Relaxed structures from a DFT study of interstitial O in amorphous InGaZnO4

They can include metastable forms and reference structures, such as a clean host or a free molecule. Learned potentials proposed many of the starting structures, and made any amorphous part.

A periodic cell (Ga24In24O97Zn24), relaxed in r2SCAN:
169
Lattice="12.9318 0 0 0 12.9318 0 0 0 12.9318" pbc="T T T"
In 7.912 3.617 0.04
O 10.531 7.858 0.008
O 11.13 1.642 0.115
Zn 2.709 9.677 0.219
O 0.094 6.248 0.343
O 4.427 8.714 0.253
O 1.782 11.559 0.348
O 7.935 1.47 0.396
Zn 11.067 6.075 0.389
In 6.362 7.191 0.387
O 7.814 5.651 0.682
O 5.052 1.043 0.795
O 2.248 1.265 0.771
Ga 3.277 5.413 0.775
Ga 0.154 10.76 0.796
Ga 1.523 2.931 0.896
O 1.02 9.135 0.96
In 5.552 10.254 1.121
O 4.941 5.836 1.325
In 11.042 3.279 1.534
Ga 8.616 11.582 1.535
Ga 0.562 7.506 1.594
Zn 10.417 8.649 1.737
O 6.782 11.877 1.824
O 6.808 8.715 1.857
O 0.065 2.788 2.037
O 8.943 3.391 1.964
O 2.373 4.232 1.965
Zn 2.269 12.599 2
O 10.857 5.373 2.246
O 4.007 11.304 2.319
O 1.963 6.661 2.444
O 9.565 10.242 2.379
O 12.398 11.52 2.368
In 8.734 5.48 2.546
O 9.525 12.915 2.454
In 8.284 1.557 2.682
In 5.14 0.202 2.848
O 12.234 8.183 2.83
Zn 5.33 5.348 3.084
O 9.389 7.486 3.077
O 0.775 11.373 3.099
O 6.343 1.867 3.203
O 3.024 0.759 3.428
Ga 1.474 4.968 3.418
In 7.987 8.993 3.54
Zn 10.682 11.742 3.499
O 11.107 2.737 3.822
O 7.125 5.036 3.823
O 2.504 9.081 3.825
Zn 0.563 9.526 3.827
Ga 12.911 2.372 3.862
Ga 2.971 7.355 3.854
Zn 3.229 2.604 4
In 11.176 6.618 3.967
O 4.733 6.965 4.047
Ga 3.722 10.496 3.985
O 4.523 3.952 4.268
O 5.348 9.731 4.331
O 1.473 3.332 4.367
O 12.851 5.452 4.383
O 0.239 0.781 4.708
In 6.417 3.163 4.833
O 9.487 5.18 4.942
O 2.388 5.882 4.918
O 5.421 12.529 4.9
O 8.491 2.263 4.971
O 8.237 10.424 4.951
Ga 1.964 0.204 5.055
Ga 10.004 3.339 5.124
O 7.277 7.612 5.239
O 2.74 11.468 5.184
Ga 5.459 8.206 5.369
O 10.714 11.966 5.366
Ga 7.665 5.783 5.561
Zn 6.488 11.045 5.556
Zn 4.249 5.534 5.742
O 0.255 9.548 5.706
O 3.058 1.5 5.9
Ga 0.88 5.428 6.011
O 11.259 7.165 5.986
O 6.2 4.836 6.309
Zn 12.122 12.886 6.276
Ga 9.393 11.111 6.383
In 4.802 0.545 6.623
Zn 8.073 1.223 6.6
O 4.381 7.37 6.608
Zn 1.607 10.657 6.579
O 6.256 2.106 6.69
Ga 12.615 8.182 6.723
O 7.793 12.211 6.79
O 10.542 3.523 6.861
O 0.607 3.864 6.929
O 6.027 9.494 6.921
O 1.048 12.553 6.937
In 10.396 5.633 7.107
O 9.611 9.379 7.123
In 7.853 8.418 7.241
In 2.33 2.775 7.342
O 3.445 4.569 7.295
O 8.428 6.216 7.297
O 0.809 6.742 7.271
In 5.332 3.72 7.961
O 11.811 1.021 8.091
In 4.279 8.823 8.089
O 2.54 9.946 8.052
O 10.231 11.642 8.087
In 12.121 3.186 8.324
O 4.133 1.972 8.357
O 5.15 12.41 8.375
O 12.348 8.665 8.466
O 8.563 1.171 8.604
Zn 10.729 9.808 8.704
O 11.455 5.245 8.832
Zn 2.858 5.772 8.769
In 7.183 12.319 8.825
Ga 10.258 0.341 8.897
In 0.845 0.091 8.973
O 1.287 2.261 9.098
Zn 12.788 6.6 9.104
O 7.278 7.792 9.129
Zn 7.829 5.928 9.23
O 3.05 7.535 9.349
O 6.713 4.248 9.466
In 1.242 9.362 9.583
O 0.125 11.171 9.647
Ga 4.456 0.728 9.724
Zn 7.549 2.34 9.941
O 4.002 4.432 9.857
O 5.082 9.351 10.018
O 7.697 10.724 9.953
O 1.258 5.301 10.144
O 2.983 12.436 10.107
O 11.355 2.943 10.258
O 6.321 0.802 10.433
Ga 6.884 9.112 10.35
O 9.263 5.9 10.533
O 10.147 9.285 10.519
In 2.277 3.449 10.688
O 10.248 12.774 10.699
Ga 10.168 4.303 10.841
O 0.195 7.784 10.803
Zn 4.068 10.884 10.755
Ga 5.473 4.737 10.906
O 0.239 0.577 11.113
Zn 9.26 10.892 11.131
Zn 11.982 11.888 11.082
O 3.643 1.73 11.186
O 8.778 3.07 11.16
In 3.941 7.846 11.224
O 2.601 9.609 11.201
O 5.553 6.467 11.434
Zn 9.174 7.64 11.426
Zn 11.696 8.828 11.64
Ga 12.229 2.128 11.67
Ga 1.02 6.36 11.671
In 2.177 0.222 11.93
O 7.498 8.49 11.963
O 5.953 3.458 12.147
O 0.729 3.194 12.156
O 5.258 11.376 12.239
Zn 9.551 0.811 12.356
O 2.663 6.605 12.435
O 11.797 10.608 12.492
In 6.548 0.038 12.565
O 3.271 3.83 12.649
O 10.67 4.389 12.617
O 8.575 11.868 12.649
Ga 4.487 2.433 12.735

A periodic cell (Ga24In24O97Zn24), relaxed in HSE06:
169
Lattice="12.9318 0 0 0 12.9318 0 0 0 12.9318" pbc="T T T"
O 10.529 7.846 0
O 11.114 1.653 0.09
In 7.844 3.579 0.081
O 4.439 8.717 0.245
Zn 2.713 9.672 0.204
O 0.111 6.307 0.326
O 1.786 11.587 0.332
O 7.914 1.45 0.422
Zn 11.104 6.075 0.407
In 6.361 7.177 0.388
O 2.285 1.293 0.736
O 7.786 5.614 0.701
O 5.053 1.036 0.808
Ga 3.28 5.409 0.754
Ga 0.174 10.777 0.796
Ga 1.501 2.931 0.888
O 1.045 9.165 0.997
In 5.553 10.237 1.145
O 4.927 5.843 1.331
In 11.032 3.269 1.527
Ga 8.602 11.581 1.543
Ga 0.577 7.531 1.601
Zn 10.411 8.643 1.731
O 6.777 11.856 1.844
O 2.302 4.277 1.921
O 6.803 8.698 1.867
O 0.04 2.724 2.008
O 8.941 3.377 1.962
Zn 2.305 12.621 1.972
O 10.851 5.364 2.253
O 4.016 11.298 2.337
O 9.551 10.235 2.369
O 12.413 11.526 2.362
In 8.739 5.47 2.541
O 1.945 6.686 2.483
O 9.51 12.913 2.455
In 8.291 1.554 2.699
O 12.227 8.185 2.819
In 5.153 0.187 2.863
Zn 5.331 5.36 3.09
O 9.385 7.474 3.07
O 0.757 11.384 3.08
O 6.36 1.837 3.228
O 3.036 0.761 3.429
Ga 1.466 4.987 3.418
In 7.994 8.979 3.538
Zn 10.678 11.738 3.483
Ga 12.903 2.359 3.839
O 11.106 2.743 3.815
O 7.133 5.031 3.816
Zn 0.571 9.544 3.833
Ga 2.966 7.358 3.884
O 2.506 9.082 3.865
Zn 3.219 2.607 4.023
In 11.181 6.626 3.954
Ga 3.714 10.503 4.004
O 4.724 6.961 4.064
O 1.457 3.334 4.321
O 4.534 3.941 4.256
O 12.848 5.466 4.39
O 5.33 9.726 4.354
O 0.243 0.788 4.707
In 6.421 3.166 4.822
O 9.485 5.183 4.933
O 2.388 5.867 4.925
O 8.229 10.408 4.94
O 5.409 12.52 4.913
Ga 1.964 0.212 5.047
O 8.496 2.27 4.975
Ga 10.006 3.347 5.114
O 7.275 7.605 5.242
O 2.731 11.482 5.193
Ga 5.46 8.202 5.379
O 10.698 11.961 5.351
Ga 7.669 5.779 5.554
Zn 6.486 11.031 5.558
Zn 4.255 5.532 5.748
O 0.242 9.573 5.705
O 3.045 1.502 5.913
Ga 0.878 5.432 6.013
O 11.25 7.192 5.96
O 6.218 4.82 6.302
Zn 12.112 12.875 6.256
Ga 9.386 11.104 6.374
In 4.795 0.553 6.616
Zn 8.056 1.214 6.595
O 4.388 7.368 6.614
Zn 1.603 10.669 6.592
O 6.247 2.104 6.666
Ga 12.607 8.201 6.71
O 10.555 3.547 6.839
O 7.8 12.201 6.795
O 0.637 3.868 6.934
O 6.029 9.471 6.936
O 1.022 12.559 6.948
In 10.402 5.655 7.072
O 9.577 9.386 7.131
O 0.806 6.772 7.236
In 7.844 8.401 7.242
O 3.48 4.552 7.303
O 8.436 6.21 7.287
In 2.348 2.779 7.364
In 5.351 3.704 7.95
O 2.535 9.91 8.045
O 11.784 1.054 8.101
In 4.276 8.808 8.095
O 10.258 11.646 8.064
In 12.108 3.228 8.307
O 4.148 1.971 8.356
O 5.162 12.432 8.354
O 12.36 8.7 8.451
O 8.546 1.153 8.615
O 11.504 5.285 8.747
Zn 10.713 9.798 8.697
Zn 2.899 5.753 8.793
In 7.171 12.308 8.82
Ga 10.243 0.331 8.892
In 0.763 0.142 8.951
O 1.289 2.268 9.096
Zn 12.821 6.628 9.079
O 7.315 7.784 9.135
Zn 7.843 5.91 9.224
O 3.106 7.512 9.355
O 6.703 4.23 9.468
In 1.242 9.407 9.588
Ga 4.458 0.725 9.727
O 0.157 11.214 9.663
O 3.997 4.407 9.868
O 7.686 10.725 9.949
Zn 7.545 2.322 9.968
O 5.098 9.335 10.014
O 11.341 2.987 10.245
O 1.275 5.314 10.154
O 3.047 12.417 10.153
Ga 6.894 9.1 10.347
O 6.311 0.782 10.45
O 9.285 5.876 10.521
O 10.143 9.291 10.521
In 2.269 3.456 10.697
O 10.242 12.764 10.691
O 0.213 7.813 10.781
Zn 4.103 10.865 10.79
Ga 10.131 4.279 10.902
Ga 5.461 4.713 10.913
O 0.229 0.606 11.102
Zn 9.245 10.901 11.125
Zn 11.985 11.904 11.091
O 3.621 1.742 11.173
O 8.747 3.062 11.217
In 3.963 7.84 11.225
O 2.615 9.592 11.192
Zn 9.181 7.629 11.415
O 5.546 6.438 11.45
Zn 11.691 8.83 11.639
Ga 12.211 2.158 11.654
Ga 1.038 6.398 11.656
In 2.16 0.234 11.902
O 7.494 8.456 11.955
O 0.725 3.194 12.146
O 5.922 3.433 12.157
O 5.298 11.346 12.273
Zn 9.54 0.793 12.377
O 2.673 6.619 12.435
O 11.833 10.607 12.485
In 6.537 0.029 12.584
O 3.271 3.832 12.647
O 10.727 4.387 12.631
Ga 4.445 2.403 12.74
O 8.572 11.87 12.661

A periodic cell (Ga24In24O97Zn24, charge -1, net moment 1 μB), relaxed in r2SCAN:
169
Lattice="12.9318 0 0 0 12.9318 0 0 0 12.9318" pbc="T T T"
O 11.108 1.631 0.1
In 7.785 3.535 0.109
O 4.42 8.704 0.242
Zn 2.696 9.684 0.203
O 0.115 6.283 0.337
O 7.92 1.414 0.428
Zn 11.099 6.073 0.405
In 6.36 7.159 0.372
O 1.73 11.599 0.376
O 2.347 1.336 0.693
Ga 3.278 5.408 0.734
O 7.783 5.589 0.677
O 5.051 0.992 0.76
Ga 1.485 2.942 0.88
O 1.071 9.162 1.036
Ga 0.135 10.772 0.97
In 5.552 10.223 1.148
O 4.935 5.813 1.312
In 11.033 3.261 1.527
Ga 8.628 11.576 1.516
Ga 0.565 7.529 1.616
Zn 10.449 8.637 1.747
O 6.802 11.853 1.816
O 2.291 4.292 1.899
O 6.775 8.659 1.865
Zn 2.437 12.667 1.922
O 0.046 2.684 2.018
O 8.941 3.361 1.963
O 10.848 5.334 2.236
O 4.072 11.312 2.339
O 9.487 10.187 2.357
In 8.726 5.454 2.536
O 1.967 6.715 2.485
O 9.551 12.877 2.469
O 12.34 11.026 2.638
In 5.245 0.223 2.827
In 8.341 1.533 2.75
O 12.16 8.106 2.768
O 6.382 1.965 3.109
Zn 5.319 5.412 3.096
O 9.362 7.446 3.062
O 3.198 0.847 3.372
Ga 1.489 5.022 3.412
O 1.489 11.71 3.43
In 7.983 8.963 3.526
Zn 10.689 11.64 3.496
O 11.096 2.757 3.833
O 7.112 5.044 3.824
Zn 0.528 9.869 3.808
Ga 12.905 2.406 3.873
In 11.171 6.608 3.945
Ga 2.929 7.435 3.906
O 2.458 9.166 3.933
Zn 3.249 2.639 4.039
O 4.7 7.034 4.02
Ga 3.704 10.551 4.019
O 1.484 3.369 4.314
O 4.517 4.011 4.274
O 5.347 9.767 4.344
O 12.847 5.451 4.378
Ga 1.979 0.14 4.837
O 0.248 0.852 4.763
In 6.391 3.154 4.821
O 9.482 5.182 4.942
O 2.385 5.915 4.931
O 5.667 12.647 4.855
O 8.482 2.25 4.984
O 8.261 10.351 4.984
Ga 9.992 3.34 5.145
O 7.26 7.6 5.239
Ga 5.453 8.225 5.36
O 3.098 11.619 5.436
O 10.68 11.976 5.363
Zn 6.521 11.042 5.533
Ga 7.653 5.773 5.564
O 0.293 9.65 5.7
O 2.986 1.48 5.836
Zn 4.24 5.534 5.751
Ga 0.874 5.449 6.007
O 11.28 7.219 5.95
Zn 12.12 12.871 6.242
O 6.207 4.806 6.322
Ga 9.409 11.091 6.405
In 4.68 0.428 6.53
Zn 7.979 1.176 6.579
O 6.169 2.054 6.65
O 4.396 7.358 6.601
Zn 1.692 10.719 6.59
Ga 12.65 8.245 6.671
O 7.808 12.166 6.81
O 10.514 3.556 6.876
O 0.585 3.876 6.898
O 6.026 9.491 6.926
O 0.978 12.51 6.978
In 10.409 5.684 7.076
O 0.829 6.795 7.231
In 7.853 8.42 7.229
O 9.623 9.368 7.166
In 2.279 2.732 7.298
O 3.421 4.531 7.272
O 8.428 6.22 7.289
In 5.297 3.649 7.943
O 11.758 1.058 8.09
In 4.288 8.803 8.092
O 2.547 9.917 8.065
O 10.258 11.643 8.096
O 4.057 1.925 8.321
In 12.097 3.231 8.318
O 5.116 12.39 8.328
O 12.379 8.698 8.431
O 8.516 1.159 8.608
Zn 2.874 5.746 8.75
Zn 10.763 9.82 8.725
O 11.504 5.305 8.766
In 7.134 12.301 8.817
Ga 10.221 0.348 8.891
In 0.703 0.114 8.961
O 1.225 2.28 9.077
Zn 12.814 6.659 9.068
O 7.283 7.777 9.12
Zn 7.804 5.901 9.21
O 3.093 7.497 9.341
O 6.694 4.204 9.455
In 1.227 9.407 9.593
Ga 4.407 0.696 9.685
O 0.083 11.182 9.721
O 3.994 4.392 9.825
O 7.692 10.71 9.94
Zn 7.522 2.326 9.953
O 5.092 9.335 10.02
O 1.257 5.318 10.132
O 2.989 12.381 10.126
O 11.288 2.966 10.238
Ga 6.892 9.092 10.347
O 6.279 0.769 10.414
O 9.242 5.871 10.519
O 10.175 9.294 10.538
In 2.247 3.447 10.659
O 10.233 12.78 10.696
O 0.194 7.817 10.799
Zn 4.085 10.863 10.774
Ga 10.094 4.277 10.906
Ga 5.444 4.684 10.903
O 0.19 0.608 11.104
O 3.583 1.718 11.137
Zn 9.258 10.896 11.107
O 8.725 3.034 11.235
In 3.952 7.832 11.219
O 2.603 9.596 11.197
Zn 11.958 11.899 11.179
O 5.545 6.416 11.428
Zn 9.195 7.625 11.413
Ga 12.18 2.172 11.655
Ga 1.016 6.381 11.655
Zn 11.712 8.862 11.695
In 2.119 0.204 11.891
O 7.502 8.45 11.953
O 0.702 3.202 12.138
O 5.885 3.38 12.134
O 5.288 11.319 12.247
Zn 9.518 0.828 12.333
O 2.663 6.615 12.418
In 6.546 0.003 12.545
O 3.26 3.841 12.605
O 10.767 4.379 12.606
O 11.829 10.623 12.59
O 8.575 11.852 12.631
Ga 4.38 2.362 12.732
O 10.521 7.839 12.927

A periodic cell (Ga24In24O97Zn24, charge -1, net moment 1 μB), relaxed in HSE06:
169
Lattice="12.9318 0 0 0 12.9318 0 0 0 12.9318" pbc="T T T"
O 11.101 1.647 0.086
In 7.762 3.52 0.121
O 4.428 8.711 0.232
Zn 2.688 9.666 0.187
O 0.125 6.325 0.315
O 7.907 1.411 0.437
Zn 11.125 6.073 0.416
In 6.358 7.15 0.374
O 1.731 11.613 0.357
O 2.352 1.348 0.665
Ga 3.281 5.404 0.724
O 7.759 5.566 0.695
O 5.047 0.992 0.773
Ga 1.481 2.946 0.874
Ga 0.147 10.783 0.975
O 1.084 9.178 1.067
In 5.552 10.211 1.165
O 4.923 5.827 1.321
In 11.029 3.262 1.523
Ga 8.611 11.575 1.528
Ga 0.567 7.542 1.617
Zn 10.434 8.631 1.738
O 6.794 11.844 1.835
O 2.254 4.319 1.881
O 6.766 8.649 1.873
Zn 2.479 12.679 1.885
O 0.035 2.669 1.999
O 8.943 3.352 1.959
O 10.838 5.328 2.242
O 9.464 10.176 2.345
O 4.081 11.308 2.357
In 8.726 5.447 2.53
O 1.941 6.725 2.514
O 9.534 12.877 2.47
O 12.349 11.03 2.63
O 12.142 8.089 2.749
In 5.255 0.21 2.847
In 8.35 1.537 2.756
O 6.401 1.928 3.145
Zn 5.322 5.422 3.102
O 9.352 7.434 3.06
O 3.209 0.858 3.367
Ga 1.474 5.031 3.413
O 1.491 11.718 3.393
In 7.986 8.952 3.522
Zn 10.697 11.639 3.471
O 11.101 2.753 3.83
O 7.122 5.041 3.818
Zn 0.525 9.867 3.803
Ga 12.904 2.391 3.851
In 11.169 6.61 3.937
Ga 2.918 7.432 3.924
O 2.458 9.162 3.944
O 4.686 7.025 4.038
Ga 3.704 10.542 4.032
Zn 3.242 2.653 4.051
O 1.47 3.368 4.288
O 4.534 4.004 4.271
O 12.838 5.456 4.386
O 5.331 9.755 4.365
O 0.268 0.843 4.743
Ga 2.005 0.163 4.807
In 6.404 3.164 4.814
O 9.481 5.182 4.937
O 2.378 5.903 4.935
O 5.626 12.621 4.873
O 8.493 2.258 4.988
O 8.247 10.338 4.974
Ga 9.999 3.348 5.137
O 7.256 7.594 5.243
O 10.666 11.966 5.345
Ga 5.452 8.215 5.371
O 3.049 11.62 5.411
Zn 6.514 11.028 5.539
Ga 7.661 5.771 5.558
O 0.283 9.662 5.693
Zn 4.239 5.533 5.755
O 2.987 1.485 5.851
O 11.27 7.236 5.932
Ga 0.866 5.451 6.009
Zn 12.124 12.839 6.203
O 6.227 4.796 6.316
Ga 9.4 11.087 6.392
In 4.692 0.46 6.536
Zn 7.975 1.173 6.576
O 6.174 2.064 6.632
O 4.395 7.356 6.606
Zn 1.678 10.734 6.604
Ga 12.639 8.261 6.662
O 7.813 12.164 6.812
O 10.537 3.583 6.855
O 0.616 3.881 6.915
O 6.022 9.468 6.94
O 0.941 12.512 7.005
In 10.414 5.702 7.053
O 0.813 6.813 7.206
In 7.843 8.406 7.228
O 9.588 9.376 7.167
In 2.298 2.735 7.32
O 3.453 4.515 7.281
O 8.438 6.217 7.281
In 5.316 3.644 7.933
O 11.723 1.095 8.109
In 4.281 8.79 8.097
O 2.535 9.882 8.054
O 10.274 11.645 8.076
O 4.08 1.929 8.324
In 12.09 3.265 8.311
O 5.133 12.416 8.311
O 12.384 8.731 8.418
O 8.501 1.141 8.617
O 11.526 5.335 8.716
Zn 10.738 9.809 8.716
Zn 2.902 5.725 8.773
In 7.128 12.292 8.812
In 0.616 0.163 8.947
Ga 10.204 0.336 8.889
O 1.23 2.283 9.076
Zn 12.831 6.682 9.05
O 7.312 7.774 9.122
Zn 7.818 5.892 9.206
O 3.148 7.472 9.345
O 6.681 4.194 9.454
In 1.226 9.449 9.596
Ga 4.42 0.697 9.695
O 0.123 11.225 9.743
O 3.987 4.373 9.842
O 7.68 10.713 9.939
Zn 7.518 2.31 9.973
O 5.105 9.318 10.017
O 1.269 5.326 10.138
O 11.297 3.012 10.239
O 3.075 12.362 10.188
Ga 6.9 9.083 10.343
O 6.275 0.755 10.431
O 9.255 5.859 10.513
O 10.169 9.304 10.539
In 2.241 3.452 10.671
O 10.231 12.77 10.693
O 0.208 7.84 10.778
Zn 4.126 10.836 10.819
Ga 10.078 4.271 10.936
Ga 5.438 4.668 10.908
O 0.188 0.634 11.101
O 3.567 1.732 11.129
Zn 9.241 10.906 11.106
In 3.97 7.822 11.219
O 2.615 9.574 11.187
Zn 11.965 11.913 11.19
O 8.71 3.039 11.255
O 5.54 6.396 11.444
Zn 9.197 7.62 11.409
Ga 12.176 2.197 11.649
Ga 1.032 6.412 11.639
Zn 11.706 8.866 11.692
In 2.111 0.208 11.868
O 7.496 8.426 11.946
O 0.702 3.21 12.136
O 5.873 3.372 12.144
O 5.335 11.298 12.281
Zn 9.518 0.809 12.359
O 2.671 6.62 12.418
In 6.538 0.003 12.568
O 3.26 3.836 12.615
O 10.776 4.381 12.62
O 11.858 10.623 12.584
O 8.577 11.862 12.646
Ga 4.363 2.346 12.729
O 10.52 7.829 12.918

A periodic cell (Ga24In24O97Zn24, charge -2), relaxed in r2SCAN:
169
Lattice="12.9318 0 0 0 12.9318 0 0 0 12.9318" pbc="T T T"
O 11.252 1.718 0.14
In 8.017 3.631 0.061
O 0.014 6.265 0.165
O 4.39 8.755 0.257
Zn 2.711 9.803 0.28
O 8.021 1.478 0.39
Zn 10.999 6.101 0.375
In 6.405 7.174 0.397
O 1.704 11.683 0.608
O 7.818 5.644 0.746
O 5.043 1.113 0.786
O 2.059 1.431 0.769
Ga 1.619 3.195 0.775
O 1.016 9.075 0.827
Ga 3.242 5.526 0.911
Ga 0.118 10.704 0.97
In 5.59 10.252 1.086
O 4.951 5.891 1.358
Ga 0.551 7.445 1.467
In 11.118 3.368 1.561
Ga 8.637 11.563 1.564
Zn 10.414 8.617 1.755
O 6.811 11.891 1.835
O 0.22 3.708 1.867
O 6.769 8.698 1.858
O 8.974 3.374 1.998
Zn 1.897 0.087 2.125
O 2.705 4.085 2.194
O 10.817 5.425 2.221
O 1.939 6.476 2.229
O 4.086 11.202 2.286
O 9.477 10.171 2.4
O 9.657 12.857 2.408
In 8.732 5.43 2.632
O 12.226 8.009 2.737
O 12.469 10.886 2.674
In 8.475 1.534 2.782
In 5.23 0.128 2.868
O 9.348 7.492 3.05
Zn 5.298 5.279 3.098
O 6.498 1.769 3.256
Ga 1.154 4.604 3.278
O 3.297 0.812 3.357
Zn 10.813 11.569 3.422
In 7.939 8.941 3.544
O 11.214 2.582 3.56
O 2.34 8.936 3.627
O 0.729 0.33 3.748
Zn 3.233 2.724 3.66
Ga 2.813 7.183 3.74
Zn 0.365 9.498 3.744
O 7.084 4.964 3.829
Ga 3.616 10.305 3.829
In 11.131 6.582 3.967
O 4.595 6.888 4.051
Ga 12.852 1.932 4.213
O 4.578 3.875 4.344
O 1.39 3.041 4.357
O 12.751 5.331 4.416
O 5.226 9.637 4.373
In 6.485 3.11 4.847
O 2.3 5.729 4.804
Ga 2.202 0.148 4.875
O 9.441 5.353 4.914
O 8.702 2.031 5.003
O 8.101 10.295 5.037
O 2.686 11.336 5.028
O 5.447 12.516 4.976
O 7.174 7.573 5.226
Ga 10.447 2.62 5.302
O 10.648 11.785 5.282
Ga 5.351 8.102 5.365
Ga 7.673 5.771 5.552
O 0.284 9.561 5.635
Zn 6.358 10.955 5.603
Zn 4.172 5.464 5.683
O 11.931 1.569 5.779
O 11.282 7.246 5.944
O 3.04 1.327 5.999
Ga 0.856 5.439 5.967
O 6.229 4.808 6.317
Ga 9.329 11.056 6.34
Zn 1.574 10.709 6.544
Zn 11.891 12.668 6.506
Zn 8.107 1.127 6.635
In 4.867 0.572 6.682
O 6.353 2.095 6.717
O 4.338 7.29 6.665
Ga 12.662 8.21 6.673
O 10.404 3.519 6.9
In 10.355 5.622 6.921
O 7.795 12.136 6.872
O 0.897 12.531 6.896
O 0.63 3.921 6.964
O 5.963 9.462 6.955
O 0.882 6.792 7.2
In 7.803 8.409 7.215
O 9.535 9.434 7.245
In 2.318 2.763 7.258
O 3.439 4.557 7.287
O 8.414 6.265 7.298
O 10.477 11.748 7.945
In 5.347 3.774 7.964
O 2.541 9.991 8.013
In 4.256 8.827 8.096
In 12.061 3.224 8.266
O 4.194 2.017 8.369
O 12.401 8.735 8.405
O 5.132 12.423 8.443
O 11.823 1.104 8.48
O 11.467 5.334 8.637
O 8.564 1.105 8.668
Zn 2.835 5.841 8.69
Zn 10.793 9.866 8.693
In 7.151 12.309 8.894
In 0.804 0.145 8.96
Ga 10.258 0.317 9.004
Zn 12.772 6.658 9.019
O 1.38 2.251 9.06
O 7.268 7.806 9.135
Zn 7.879 5.956 9.203
O 3.03 7.59 9.378
O 6.735 4.294 9.469
In 1.278 9.413 9.582
O 0.163 11.212 9.695
Ga 4.453 0.793 9.775
Zn 7.535 2.353 9.936
O 4.039 4.515 9.853
O 1.279 5.351 10.029
O 5.085 9.375 10.032
O 7.739 10.718 9.979
O 3.033 12.485 10.222
O 11.431 3.152 10.294
Ga 6.885 9.114 10.36
O 6.311 0.846 10.468
O 9.31 5.968 10.508
O 10.233 9.339 10.515
In 2.313 3.498 10.595
O 0.221 7.837 10.737
Zn 4.118 10.924 10.782
O 10.268 12.719 10.784
Ga 10.134 4.353 10.861
Ga 5.515 4.806 10.905
O 0.278 0.623 11.149
O 8.761 3.112 11.109
O 3.64 1.823 11.228
O 2.608 9.711 11.24
Zn 9.287 10.874 11.194
Zn 12.062 11.92 11.166
In 3.918 7.896 11.268
O 5.565 6.532 11.445
Zn 9.224 7.711 11.393
Ga 12.286 2.204 11.63
Ga 1.038 6.377 11.57
Zn 11.773 8.88 11.68
In 2.184 0.251 12.019
O 0.77 3.31 12.028
O 7.532 8.515 11.972
O 5.983 3.547 12.179
O 5.35 11.406 12.234
O 2.655 6.594 12.407
Zn 9.666 0.763 12.485
In 6.581 0.105 12.607
O 11.831 10.657 12.57
O 3.228 3.925 12.71
O 10.441 4.417 12.68
O 8.597 11.857 12.688
Ga 4.516 2.544 12.752
O 10.542 7.91 12.915
